Relaxed structures from a DFT study of the reaction B2H6(g) → BH3* + BH3(g) (dissociative adsorption; one BH3 stays on the Ge atom) at the two atoms of one dimer (bare Ge and bare Si) on otherwise H-covered Ge(001)-2×1

They can include metastable forms and reference structures, such as a clean host or a free molecule. Learned potentials proposed many of the starting structures, and made any amorphous part.

A slab (Ge111H46Si), relaxed in r2SCAN+rVV10 with the first 64 atoms held:
158
Lattice="16.001 0 0 0 16.001 0 0 0 22.5" pbc="T T F"
H 2 0.829 6
H 6 0.829 6
H 10.001 0.829 6
H 14.001 0.829 6
H 2 3.171 6
H 6 3.171 6
H 10.001 3.171 6
H 14.001 3.171 6
H 2 4.829 6
H 6 4.829 6
H 10.001 4.829 6
H 14.001 4.829 6
H 2 7.171 6
H 6 7.171 6
H 10.001 7.171 6
H 14.001 7.171 6
H 2 8.83 6
H 6 8.83 6
H 10.001 8.83 6
H 14.001 8.83 6
H 2 11.172 6
H 6 11.172 6
H 10.001 11.172 6
H 14.001 11.172 6
H 2 12.83 6
H 6 12.83 6
H 10.001 12.83 6
H 14.001 12.83 6
H 2 15.172 6
H 6 15.172 6
H 10.001 15.172 6
H 14.001 15.172 6
Ge 2 2 7
Ge 6 2 7
Ge 10.001 2 7
Ge 14.001 2 7
Ge 2 6 7
Ge 6 6 7
Ge 10.001 6 7
Ge 14.001 6 7
Ge 2 10.001 7
Ge 6 10.001 7
Ge 10.001 10.001 7
Ge 14.001 10.001 7
Ge 2 14.001 7
Ge 6 14.001 7
Ge 10.001 14.001 7
Ge 14.001 14.001 7
Ge 0 2 8.414
Ge 4 2 8.414
Ge 8.001 2 8.414
Ge 12.001 2 8.414
Ge 0 6 8.414
Ge 4 6 8.414
Ge 8.001 6 8.414
Ge 12.001 6 8.414
Ge 0 10.001 8.414
Ge 4 10.001 8.414
Ge 8.001 10.001 8.414
Ge 12.001 10.001 8.414
Ge 0 14.001 8.414
Ge 4 14.001 8.414
Ge 8.001 14.001 8.414
Ge 12.001 14.001 8.414
Ge 4.029 0 9.821
Ge 7.967 0 9.823
Ge 12.03 0 9.823
Ge 15.968 0 9.824
Ge 4.038 4.002 9.826
Ge 7.97 4.002 9.825
Ge 12.037 3.999 9.818
Ge 15.974 4.001 9.822
Ge 4.032 8 9.822
Ge 7.955 8.001 9.822
Ge 12.026 8 9.822
Ge 15.971 8.001 9.821
Ge 4.038 11.999 9.826
Ge 7.97 11.999 9.825
Ge 12.038 12.002 9.818
Ge 15.974 12.001 9.822
Ge 1.999 0 11.149
Ge 9.998 0 11.149
Ge 2.003 4 11.149
Ge 10.01 3.995 11.144
Ge 2 8.001 11.149
Ge 9.988 8 11.146
Ge 2.004 12.001 11.149
Ge 10.011 12.005 11.144
Ge 5.996 0 11.318
Ge 13.997 0 11.323
Ge 6.005 4.01 11.331
Ge 14.003 3.996 11.318
Ge 5.992 8.001 11.33
Ge 13.998 8.001 11.312
Ge 6.005 11.992 11.332
Ge 14.003 12.005 11.318
Ge 1.999 2 12.512
Ge 9.996 1.999 12.511
Ge 1.999 6 12.512
Ge 9.959 6.001 12.513
Ge 1.999 10.001 12.511
Ge 9.959 9.999 12.513
Ge 1.999 14.001 12.512
Ge 9.996 14.001 12.511
Ge 5.997 1.999 12.779
Ge 13.998 2.001 12.786
Ge 6.013 6.008 12.804
Ge 14.006 6.003 12.772
Ge 6.014 9.993 12.805
Ge 14.007 9.998 12.772
Ge 5.997 14.002 12.779
Ge 13.998 14 12.787
Ge 0.117 2 14.072
Ge 3.881 2.001 14.072
Ge 8.111 2.005 14.068
Ge 11.876 2.006 14.072
Ge 0.117 6 14.072
Ge 3.881 6.003 14.071
Ge 11.896 5.991 14.085
Ge 8.121 6.09 14.126
Ge 8.122 9.912 14.126
Ge 0.117 10.002 14.072
Ge 3.881 9.998 14.071
Ge 11.897 10.011 14.085
Ge 0.117 14.001 14.072
Ge 3.881 14 14.072
Ge 8.111 13.996 14.069
Ge 11.876 13.996 14.072
Si 10.895 8.002 14.869
Ge 0.752 0 15.333
Ge 3.247 0 15.332
Ge 8.743 0 15.328
Ge 11.239 0.001 15.333
Ge 0.751 3.999 15.333
Ge 3.246 4.003 15.332
Ge 8.706 4.025 15.317
Ge 11.199 3.998 15.337
Ge 0.747 8.001 15.333
Ge 3.242 8 15.334
Ge 0.751 12.002 15.333
Ge 3.246 11.998 15.332
Ge 8.706 11.976 15.317
Ge 11.199 12.004 15.337
Ge 8.616 8 15.689
H 0.214 -0.001 16.775
H 3.781 0.001 16.775
H 8.211 -0.001 16.771
H 11.774 0.001 16.776
H 0.212 4 16.774
H 3.779 4.001 16.775
H 8.207 3.988 16.773
H 11.763 4.024 16.767
H 0.206 8 16.773
H 3.772 8.001 16.778
H 0.213 11.999 16.774
H 3.779 12.001 16.775
H 8.208 12.012 16.773
H 11.763 11.978 16.767

A slab (Ge111H46Si), relaxed in r2SCAN+rVV10 with the first 64 atoms held:
158
Lattice="16.001 0 0 0 16.001 0 0 0 22.5" pbc="T T F"
H 2 0.829 6
H 6 0.829 6
H 10.001 0.829 6
H 14.001 0.829 6
H 2 3.171 6
H 6 3.171 6
H 10.001 3.171 6
H 14.001 3.171 6
H 2 4.829 6
H 6 4.829 6
H 10.001 4.829 6
H 14.001 4.829 6
H 2 7.171 6
H 6 7.171 6
H 10.001 7.171 6
H 14.001 7.171 6
H 2 8.83 6
H 6 8.83 6
H 10.001 8.83 6
H 14.001 8.83 6
H 2 11.172 6
H 6 11.172 6
H 10.001 11.172 6
H 14.001 11.172 6
H 2 12.83 6
H 6 12.83 6
H 10.001 12.83 6
H 14.001 12.83 6
H 2 15.172 6
H 6 15.172 6
H 10.001 15.172 6
H 14.001 15.172 6
Ge 2 2 7
Ge 6 2 7
Ge 10.001 2 7
Ge 14.001 2 7
Ge 2 6 7
Ge 6 6 7
Ge 10.001 6 7
Ge 14.001 6 7
Ge 2 10.001 7
Ge 6 10.001 7
Ge 10.001 10.001 7
Ge 14.001 10.001 7
Ge 2 14.001 7
Ge 6 14.001 7
Ge 10.001 14.001 7
Ge 14.001 14.001 7
Ge 0 2 8.414
Ge 4 2 8.414
Ge 8.001 2 8.414
Ge 12.001 2 8.414
Ge 0 6 8.414
Ge 4 6 8.414
Ge 8.001 6 8.414
Ge 12.001 6 8.414
Ge 0 10.001 8.414
Ge 4 10.001 8.414
Ge 8.001 10.001 8.414
Ge 12.001 10.001 8.414
Ge 0 14.001 8.414
Ge 4 14.001 8.414
Ge 8.001 14.001 8.414
Ge 12.001 14.001 8.414
Ge 4.034 0 9.824
Ge 7.972 0 9.823
Ge 12.035 0 9.821
Ge 15.972 0 9.821
Ge 4.028 4 9.822
Ge 7.964 3.998 9.817
Ge 12.033 4 9.821
Ge 15.963 4.002 9.826
Ge 4.031 8 9.823
Ge 7.976 8.001 9.824
Ge 12.039 8 9.825
Ge 15.969 8.001 9.823
Ge 4.027 12.001 9.822
Ge 7.964 12.003 9.817
Ge 12.033 12 9.822
Ge 15.963 11.999 9.826
Ge 2.002 0 11.15
Ge 10.005 0 11.148
Ge 1.997 4 11.149
Ge 9.994 3.99 11.137
Ge 2 8.001 11.149
Ge 1.997 12 11.149
Ge 9.994 12.011 11.137
Ge 10.008 8 11.156
Ge 6.004 0 11.322
Ge 14.005 0 11.318
Ge 5.998 3.995 11.318
Ge 13.995 4.009 11.331
Ge 6.006 8 11.317
Ge 14.007 8 11.329
Ge 5.998 12.006 11.318
Ge 13.996 11.992 11.331
Ge 2.002 2 12.512
Ge 10.007 1.999 12.509
Ge 1.999 6 12.512
Ge 10.034 5.988 12.51
Ge 1.999 10.001 12.513
Ge 10.033 10.012 12.511
Ge 2.002 14.001 12.512
Ge 10.007 14.002 12.509
Ge 6.003 2 12.787
Ge 14.004 2 12.779
Ge 5.992 6 12.777
Ge 13.987 6.009 12.804
Ge 5.992 10.001 12.777
Ge 13.988 9.992 12.804
Ge 6.003 14.001 12.787
Ge 14.004 14.001 12.779
Ge 0.12 2.001 14.072
Ge 3.883 2 14.073
Ge 8.128 1.997 14.07
Ge 11.89 2.008 14.069
Ge 8.107 5.948 14.079
Ge 0.118 6.003 14.073
Ge 3.88 5.999 14.074
Ge 11.876 6.09 14.123
Ge 11.877 9.911 14.123
Ge 0.118 9.998 14.073
Ge 3.88 10.002 14.074
Ge 8.107 10.054 14.08
Ge 0.12 14 14.072
Ge 3.883 14.001 14.073
Ge 8.128 14.005 14.07
Ge 11.89 13.993 14.069
Ge 9.117 8.001 14.915
Ge 0.753 0 15.332
Ge 3.248 0 15.334
Ge 8.765 0 15.332
Ge 11.26 0 15.328
Ge 0.752 4.002 15.333
Ge 3.247 3.999 15.335
Ge 8.8 3.975 15.346
Ge 11.293 4.026 15.326
Ge 0.756 8.001 15.336
Ge 3.251 8 15.335
Ge 0.752 11.999 15.333
Ge 3.247 12.003 15.335
Ge 8.8 12.027 15.346
Ge 11.293 11.975 15.326
Si 11.404 8.001 15.571
H 0.219 -0.001 16.775
H 3.785 0.001 16.776
H 8.227 -0.001 16.773
H 11.793 0.001 16.771
H 0.219 3.999 16.775
H 3.786 4.001 16.776
H 8.236 3.997 16.776
H 11.798 3.988 16.779
H 0.224 8 16.779
H 3.792 8.001 16.775
H 0.219 12.001 16.776
H 3.786 12.001 16.776
H 8.236 12.003 16.776
H 11.798 12.015 16.779

A slab (Ge111H46Si), relaxed in r2SCAN+rVV10 with the first 64 atoms held:
158
Lattice="16.001 0 0 0 16.001 0 0 0 27.5" pbc="T T F"
H 2 0.829 6
H 6 0.829 6
H 10.001 0.829 6
H 14.001 0.829 6
H 2 3.171 6
H 6 3.171 6
H 10.001 3.171 6
H 14.001 3.171 6
H 2 4.829 6
H 6 4.829 6
H 10.001 4.829 6
H 14.001 4.829 6
H 2 7.171 6
H 6 7.171 6
H 10.001 7.171 6
H 14.001 7.171 6
H 2 8.83 6
H 6 8.83 6
H 10.001 8.83 6
H 14.001 8.83 6
H 2 11.172 6
H 6 11.172 6
H 10.001 11.172 6
H 14.001 11.172 6
H 2 12.83 6
H 6 12.83 6
H 10.001 12.83 6
H 14.001 12.83 6
H 2 15.172 6
H 6 15.172 6
H 10.001 15.172 6
H 14.001 15.172 6
Ge 2 2 7
Ge 6 2 7
Ge 10.001 2 7
Ge 14.001 2 7
Ge 2 6 7
Ge 6 6 7
Ge 10.001 6 7
Ge 14.001 6 7
Ge 2 10.001 7
Ge 6 10.001 7
Ge 10.001 10.001 7
Ge 14.001 10.001 7
Ge 2 14.001 7
Ge 6 14.001 7
Ge 10.001 14.001 7
Ge 14.001 14.001 7
Ge 0 2 8.414
Ge 4 2 8.414
Ge 8.001 2 8.414
Ge 12.001 2 8.414
Ge 0 6 8.414
Ge 4 6 8.414
Ge 8.001 6 8.414
Ge 12.001 6 8.414
Ge 0 10.001 8.414
Ge 4 10.001 8.414
Ge 8.001 10.001 8.414
Ge 12.001 10.001 8.414
Ge 0 14.001 8.414
Ge 4 14.001 8.414
Ge 8.001 14.001 8.414
Ge 12.001 14.001 8.414
Ge 4.029 0 9.821
Ge 7.967 0 9.823
Ge 12.03 0 9.823
Ge 15.968 0 9.824
Ge 4.038 4.002 9.825
Ge 7.97 4.002 9.825
Ge 12.037 3.999 9.818
Ge 15.973 4.001 9.822
Ge 4.032 8 9.823
Ge 7.955 8 9.822
Ge 12.026 8 9.822
Ge 15.971 8.001 9.821
Ge 4.038 11.999 9.825
Ge 7.97 11.999 9.825
Ge 12.038 12.002 9.818
Ge 15.974 12.001 9.822
Ge 1.999 0 11.149
Ge 9.998 0 11.15
Ge 2.004 4.001 11.149
Ge 10.011 3.995 11.144
Ge 2 8.001 11.148
Ge 9.989 8 11.145
Ge 2.004 12.001 11.148
Ge 10.011 12.005 11.144
Ge 5.996 0 11.318
Ge 13.997 0 11.322
Ge 6.005 4.01 11.331
Ge 14.002 3.996 11.318
Ge 5.992 8.001 11.331
Ge 13.998 8.001 11.312
Ge 6.005 11.992 11.332
Ge 14.003 12.005 11.318
Ge 1.999 2.001 12.511
Ge 9.995 2 12.511
Ge 1.999 6.001 12.511
Ge 9.96 6.002 12.512
Ge 1.999 10.001 12.511
Ge 9.959 9.999 12.512
Ge 1.999 14.001 12.512
Ge 9.996 14.001 12.511
Ge 5.997 2 12.779
Ge 13.998 2.001 12.786
Ge 6.014 6.008 12.805
Ge 14.006 6.004 12.771
Ge 6.014 9.993 12.805
Ge 14.006 9.998 12.772
Ge 5.998 14.002 12.779
Ge 13.998 14 12.786
Ge 0.117 2 14.071
Ge 3.881 2.001 14.071
Ge 8.111 2.005 14.069
Ge 11.876 2.006 14.072
Ge 0.117 6 14.071
Ge 3.881 6.003 14.071
Ge 11.896 5.991 14.085
Ge 8.122 6.09 14.127
Ge 8.122 9.912 14.126
Ge 0.117 10.002 14.071
Ge 3.881 9.998 14.07
Ge 11.895 10.01 14.085
Ge 0.117 14.002 14.072
Ge 3.881 14 14.071
Ge 8.111 13.996 14.068
Ge 11.876 13.996 14.072
Si 10.895 8.001 14.873
Ge 0.752 0.001 15.333
Ge 3.247 0 15.332
Ge 8.743 0 15.328
Ge 11.239 0.001 15.333
Ge 0.75 3.999 15.333
Ge 3.245 4.003 15.331
Ge 8.706 4.026 15.318
Ge 11.2 3.998 15.336
Ge 0.747 8.001 15.332
Ge 3.241 8.001 15.333
Ge 0.751 12.002 15.333
Ge 3.247 11.998 15.331
Ge 8.706 11.976 15.317
Ge 11.198 12.004 15.336
Ge 8.615 8.001 15.691
H 0.214 0 16.774
H 3.781 0.001 16.774
H 8.21 -0.001 16.771
H 11.773 0.001 16.776
H 0.211 4.001 16.773
H 3.778 4.001 16.774
H 8.209 3.989 16.774
H 11.764 4.024 16.766
H 0.206 8.001 16.772
H 3.772 8.003 16.776
H 0.212 11.999 16.774
H 3.779 12 16.774
H 8.208 12.014 16.773
H 11.762 11.978 16.767

A slab (B2Ge111H52Si), relaxed in r2SCAN+rVV10 with the first 64 atoms held:
166
Lattice="16.001 0 0 0 16.001 0 0 0 27.5" pbc="T T F"
H 2 0.829 6
H 6 0.829 6
H 10.001 0.829 6
H 14.001 0.829 6
H 2 3.171 6
H 6 3.171 6
H 10.001 3.171 6
H 14.001 3.171 6
H 2 4.829 6
H 6 4.829 6
H 10.001 4.829 6
H 14.001 4.829 6
H 2 7.171 6
H 6 7.171 6
H 10.001 7.171 6
H 14.001 7.171 6
H 2 8.83 6
H 6 8.83 6
H 10.001 8.83 6
H 14.001 8.83 6
H 2 11.172 6
H 6 11.172 6
H 10.001 11.172 6
H 14.001 11.172 6
H 2 12.83 6
H 6 12.83 6
H 10.001 12.83 6
H 14.001 12.83 6
H 2 15.172 6
H 6 15.172 6
H 10.001 15.172 6
H 14.001 15.172 6
Ge 2 2 7
Ge 6 2 7
Ge 10.001 2 7
Ge 14.001 2 7
Ge 2 6 7
Ge 6 6 7
Ge 10.001 6 7
Ge 14.001 6 7
Ge 2 10.001 7
Ge 6 10.001 7
Ge 10.001 10.001 7
Ge 14.001 10.001 7
Ge 2 14.001 7
Ge 6 14.001 7
Ge 10.001 14.001 7
Ge 14.001 14.001 7
Ge 0 2 8.414
Ge 4 2 8.414
Ge 8.001 2 8.414
Ge 12.001 2 8.414
Ge 0 6 8.414
Ge 4 6 8.414
Ge 8.001 6 8.414
Ge 12.001 6 8.414
Ge 0 10.001 8.414
Ge 4 10.001 8.414
Ge 8.001 10.001 8.414
Ge 12.001 10.001 8.414
Ge 0 14.001 8.414
Ge 4 14.001 8.414
Ge 8.001 14.001 8.414
Ge 12.001 14.001 8.414
Ge 4.031 0 9.821
Ge 7.968 0 9.823
Ge 12.03 0 9.823
Ge 15.969 0 9.824
Ge 4.039 4.002 9.826
Ge 7.97 4.001 9.824
Ge 12.035 4.001 9.822
Ge 15.974 4.001 9.822
Ge 4.035 8 9.822
Ge 7.958 8 9.82
Ge 12.027 8 9.82
Ge 15.974 8 9.819
Ge 4.038 11.999 9.826
Ge 7.968 12.001 9.822
Ge 12.033 12.001 9.822
Ge 15.972 12 9.823
Ge 2 -0.001 11.15
Ge 2.004 4 11.149
Ge 10.005 3.999 11.15
Ge 2.002 8.001 11.148
Ge 9.992 8.004 11.14
Ge 2.003 12 11.149
Ge 10.001 12.006 11.145
Ge 9.999 -0.001 11.151
Ge 5.998 -0.001 11.319
Ge 6.006 4.01 11.331
Ge 14.003 3.998 11.32
Ge 5.995 8.001 11.328
Ge 14.001 8.002 11.307
Ge 6.006 11.991 11.33
Ge 14.002 12.002 11.32
Ge 13.998 15.999 11.322
Ge 2.001 2 12.513
Ge 9.994 1.999 12.512
Ge 2.003 6.001 12.512
Ge 9.946 6.009 12.509
Ge 2.002 10 12.513
Ge 9.953 10.002 12.504
Ge 2.001 14 12.513
Ge 9.996 14 12.515
Ge 6.001 2 12.779
Ge 14.001 2 12.784
Ge 6.026 6.008 12.801
Ge 14.013 6.008 12.772
Ge 6.028 9.993 12.801
Ge 14.008 9.993 12.772
Ge 6.002 14 12.779
Ge 13.998 13.999 12.787
Ge 11.88 5.994 14.048
Ge 11.874 10.003 14.041
Ge 0.118 1.999 14.072
Ge 3.884 2 14.071
Ge 8.113 2.006 14.074
Ge 11.879 1.998 14.068
Ge 0.123 6.002 14.077
Ge 3.892 6 14.065
Ge 8.124 6.115 14.135
Ge 8.129 9.886 14.128
Ge 0.12 9.999 14.076
Ge 3.893 10 14.064
Ge 0.118 14 14.072
Ge 3.884 13.999 14.071
Ge 8.114 13.991 14.075
Ge 11.878 13.989 14.076
Si 10.952 8.005 14.991
Ge 0.754 -0.001 15.333
Ge 3.249 -0.001 15.331
Ge 0.756 3.998 15.333
Ge 3.253 4.004 15.33
Ge 8.706 4.037 15.31
Ge 11.202 4.001 15.314
Ge 0.774 8.001 15.334
Ge 3.265 8.001 15.326
Ge 0.755 12.001 15.333
Ge 3.252 11.996 15.33
Ge 8.711 11.961 15.31
Ge 11.207 11.984 15.327
Ge 8.744 15.999 15.33
Ge 11.24 15.997 15.335
Ge 8.596 8.001 15.744
H 13.71 7.881 16.349
H 11.777 4.032 16.749
H 11.655 8.092 16.717
H 0.217 0 16.775
H 3.782 0 16.775
H 8.216 0 16.776
H 11.777 0.003 16.777
H 0.216 4.001 16.775
H 3.784 4.004 16.774
H 8.228 3.995 16.773
H 0.254 8 16.783
H 3.792 8.001 16.772
H 11.775 11.949 16.759
H 0.217 11.997 16.775
H 3.783 11.998 16.774
H 8.218 12 16.768
H 12.594 6.267 16.996
B 12.745 7.556 16.952
H 12.917 7.773 18.237
B 12.706 6.466 18.307
H 13.723 5.96 18.65
H 11.66 6.259 18.825

A slab (B2Ge111H52Si), relaxed in r2SCAN+rVV10 with the first 64 atoms held:
166
Lattice="16.001 0 0 0 16.001 0 0 0 27.5" pbc="T T F"
H 2 0.829 6
H 6 0.829 6
H 10.001 0.829 6
H 14.001 0.829 6
H 2 3.171 6
H 6 3.171 6
H 10.001 3.171 6
H 14.001 3.171 6
H 2 4.829 6
H 6 4.829 6
H 10.001 4.829 6
H 14.001 4.829 6
H 2 7.171 6
H 6 7.171 6
H 10.001 7.171 6
H 14.001 7.171 6
H 2 8.83 6
H 6 8.83 6
H 10.001 8.83 6
H 14.001 8.83 6
H 2 11.172 6
H 6 11.172 6
H 10.001 11.172 6
H 14.001 11.172 6
H 2 12.83 6
H 6 12.83 6
H 10.001 12.83 6
H 14.001 12.83 6
H 2 15.172 6
H 6 15.172 6
H 10.001 15.172 6
H 14.001 15.172 6
Ge 2 2 7
Ge 6 2 7
Ge 10.001 2 7
Ge 14.001 2 7
Ge 2 6 7
Ge 6 6 7
Ge 10.001 6 7
Ge 14.001 6 7
Ge 2 10.001 7
Ge 6 10.001 7
Ge 10.001 10.001 7
Ge 14.001 10.001 7
Ge 2 14.001 7
Ge 6 14.001 7
Ge 10.001 14.001 7
Ge 14.001 14.001 7
Ge 0 2 8.414
Ge 4 2 8.414
Ge 8.001 2 8.414
Ge 12.001 2 8.414
Ge 0 6 8.414
Ge 4 6 8.414
Ge 8.001 6 8.414
Ge 12.001 6 8.414
Ge 0 10.001 8.414
Ge 4 10.001 8.414
Ge 8.001 10.001 8.414
Ge 12.001 10.001 8.414
Ge 0 14.001 8.414
Ge 4 14.001 8.414
Ge 8.001 14.001 8.414
Ge 12.001 14.001 8.414
Ge 4.03 0 9.821
Ge 7.967 0 9.822
Ge 12.03 0 9.823
Ge 15.968 0 9.824
Ge 4.038 4.002 9.825
Ge 7.97 4.002 9.825
Ge 12.034 4.001 9.822
Ge 15.973 4.001 9.823
Ge 4.034 8 9.822
Ge 7.958 8 9.82
Ge 12.027 8 9.82
Ge 15.974 8 9.82
Ge 4.038 11.999 9.825
Ge 7.968 12.001 9.822
Ge 12.034 12.001 9.822
Ge 15.972 12.001 9.823
Ge 2 0 11.149
Ge 2.003 4.001 11.149
Ge 2.002 8.001 11.149
Ge 9.992 8.003 11.141
Ge 2.003 12 11.148
Ge 10.002 12.005 11.146
Ge 9.998 15.999 11.149
Ge 10.006 4 11.15
Ge 5.997 -0.001 11.318
Ge 6.006 4.01 11.33
Ge 14.003 3.998 11.32
Ge 5.995 8.001 11.327
Ge 14.001 8.002 11.309
Ge 6.006 11.991 11.329
Ge 14.002 12.003 11.319
Ge 13.998 15.999 11.322
Ge 2.001 2 12.511
Ge 9.993 1.998 12.51
Ge 2.002 6.001 12.513
Ge 9.949 6.009 12.514
Ge 2.003 10 12.512
Ge 9.956 9.999 12.507
Ge 2.001 14 12.512
Ge 9.996 14 12.514
Ge 6 1.999 12.777
Ge 14.002 2 12.784
Ge 6.024 6.008 12.8
Ge 14.012 6.008 12.773
Ge 6.027 9.993 12.8
Ge 14.009 9.994 12.773
Ge 6.002 14 12.779
Ge 13.998 13.999 12.787
Ge 11.879 10.002 14.049
Ge 0.119 1.999 14.072
Ge 3.883 2 14.07
Ge 8.111 2.004 14.071
Ge 11.878 1.996 14.065
Ge 0.121 6.002 14.078
Ge 3.891 6.001 14.065
Ge 11.884 5.996 14.059
Ge 8.121 6.114 14.134
Ge 8.128 9.888 14.128
Ge 0.121 10 14.075
Ge 3.893 10 14.063
Ge 0.119 14.001 14.071
Ge 3.884 14 14.07
Ge 8.114 13.991 14.073
Ge 11.877 13.99 14.075
Si 10.951 8.005 14.995
Ge 0.754 -0.001 15.333
Ge 3.25 0 15.33
Ge 0.756 3.998 15.333
Ge 3.252 4.003 15.329
Ge 8.703 4.035 15.307
Ge 11.198 3.996 15.311
Ge 0.771 8.003 15.333
Ge 3.262 8.001 15.326
Ge 0.756 12.002 15.332
Ge 3.252 11.997 15.329
Ge 8.711 11.962 15.31
Ge 11.207 11.987 15.328
Ge 8.743 15.999 15.329
Ge 11.239 15.997 15.334
Ge 8.59 8.001 15.745
H 13.732 7.677 16.698
H 11.71 8.167 16.742
H 0.217 0 16.775
H 3.783 0.001 16.774
H 8.214 0 16.774
H 11.777 0.004 16.776
H 0.217 3.998 16.775
H 3.783 4.001 16.773
H 8.224 3.991 16.77
H 11.762 4.018 16.751
H 0.255 8.005 16.783
H 3.789 8.002 16.771
H 0.22 11.999 16.775
H 3.784 11.999 16.773
H 8.218 12.003 16.768
H 11.772 11.957 16.761
H 12.344 6.219 17.092
B 12.651 7.478 17.139
B 12.246 6.361 18.409
H 12.644 7.629 18.439
H 11.108 6.288 18.734
H 13.11 5.705 18.892

A slab (B2Ge111H52Si), relaxed in r2SCAN+rVV10 with the first 64 atoms held:
166
Lattice="16.001 0 0 0 16.001 0 0 0 27.5" pbc="T T F"
H 2 0.829 6
H 6 0.829 6
H 10.001 0.829 6
H 14.001 0.829 6
H 2 3.171 6
H 6 3.171 6
H 10.001 3.171 6
H 14.001 3.171 6
H 2 4.829 6
H 6 4.829 6
H 10.001 4.829 6
H 14.001 4.829 6
H 2 7.171 6
H 6 7.171 6
H 10.001 7.171 6
H 14.001 7.171 6
H 2 8.83 6
H 6 8.83 6
H 10.001 8.83 6
H 14.001 8.83 6
H 2 11.172 6
H 6 11.172 6
H 10.001 11.172 6
H 14.001 11.172 6
H 2 12.83 6
H 6 12.83 6
H 10.001 12.83 6
H 14.001 12.83 6
H 2 15.172 6
H 6 15.172 6
H 10.001 15.172 6
H 14.001 15.172 6
Ge 2 2 7
Ge 6 2 7
Ge 10.001 2 7
Ge 14.001 2 7
Ge 2 6 7
Ge 6 6 7
Ge 10.001 6 7
Ge 14.001 6 7
Ge 2 10.001 7
Ge 6 10.001 7
Ge 10.001 10.001 7
Ge 14.001 10.001 7
Ge 2 14.001 7
Ge 6 14.001 7
Ge 10.001 14.001 7
Ge 14.001 14.001 7
Ge 0 2 8.414
Ge 4 2 8.414
Ge 8.001 2 8.414
Ge 12.001 2 8.414
Ge 0 6 8.414
Ge 4 6 8.414
Ge 8.001 6 8.414
Ge 12.001 6 8.414
Ge 0 10.001 8.414
Ge 4 10.001 8.414
Ge 8.001 10.001 8.414
Ge 12.001 10.001 8.414
Ge 0 14.001 8.414
Ge 4 14.001 8.414
Ge 8.001 14.001 8.414
Ge 12.001 14.001 8.414
Ge 4.03 0 9.821
Ge 7.967 0 9.822
Ge 12.029 0 9.823
Ge 15.968 0 9.824
Ge 4.039 4.001 9.824
Ge 7.972 4.002 9.826
Ge 12.034 4 9.821
Ge 15.972 4.001 9.823
Ge 4.035 8 9.822
Ge 7.96 8 9.821
Ge 12.026 8 9.82
Ge 15.973 8 9.82
Ge 4.038 11.999 9.825
Ge 7.968 12.001 9.822
Ge 12.033 12.001 9.821
Ge 15.972 12.001 9.822
Ge 1.999 -0.001 11.149
Ge 2.004 3.999 11.147
Ge 2.002 8.001 11.148
Ge 9.993 8 11.144
Ge 2.003 12.001 11.147
Ge 10.003 12.006 11.145
Ge 9.998 0 11.15
Ge 10.007 4.001 11.153
Ge 5.997 -0.001 11.319
Ge 13.997 -0.001 11.323
Ge 6.006 4.009 11.329
Ge 14.001 3.996 11.319
Ge 5.995 8 11.327
Ge 13.999 8 11.309
Ge 6.005 11.992 11.329
Ge 14.001 12.005 11.318
Ge 2 2 12.512
Ge 9.994 2 12.512
Ge 2.006 5.999 12.508
Ge 9.962 6.008 12.521
Ge 2.002 10.001 12.511
Ge 9.954 10 12.505
Ge 2 14 12.512
Ge 9.995 14.001 12.514
Ge 6.001 2 12.778
Ge 13.998 2 12.786
Ge 6.026 6.007 12.799
Ge 14.005 6.006 12.772
Ge 6.025 9.993 12.799
Ge 14.006 9.995 12.769
Ge 6.001 14 12.779
Ge 13.997 13.999 12.787
Ge 0.117 1.999 14.071
Ge 3.883 2 14.07
Ge 8.112 2.007 14.073
Ge 11.875 2.004 14.071
Ge 0.121 5.996 14.066
Ge 3.892 5.999 14.064
Ge 11.89 5.995 14.081
Ge 8.125 6.111 14.131
Ge 8.126 9.889 14.126
Ge 0.117 10.004 14.071
Ge 3.891 10.001 14.064
Ge 11.88 10.007 14.051
Ge 0.117 14 14.071
Ge 3.883 13.999 14.07
Ge 8.113 13.992 14.074
Ge 11.876 13.992 14.076
Si 10.945 8.007 14.98
Ge 0.753 -0.001 15.333
Ge 3.249 -0.001 15.331
Ge 8.743 -0.001 15.329
Ge 11.239 -0.001 15.334
Ge 0.755 3.998 15.331
Ge 3.251 4.003 15.329
Ge 8.707 4.036 15.311
Ge 11.202 3.997 15.334
Ge 0.769 7.998 15.314
Ge 3.262 8 15.323
Ge 0.754 12.002 15.334
Ge 3.25 11.997 15.33
Ge 8.709 11.962 15.309
Ge 11.204 11.989 15.329
Ge 8.592 8.001 15.735
H 11.692 8.248 16.719
H 0.217 -0.001 16.775
H 3.782 0 16.774
H 8.214 -0.001 16.774
H 11.775 0.002 16.777
H 0.216 4.006 16.773
H 3.782 4.003 16.774
H 8.214 3.994 16.769
H 11.763 4.003 16.768
H 0.242 7.989 16.763
H 3.777 8.001 16.773
H 0.217 11.997 16.776
H 3.782 11.999 16.774
H 8.215 12.001 16.767
H 11.768 11.957 16.762
H 13.66 7.675 16.91
B 12.467 7.614 17.428
H 14.031 9.602 17.532
H 12.187 6.512 17.753
B 13.878 8.497 17.938
H 12.657 8.383 18.459
H 14.628 7.966 18.688
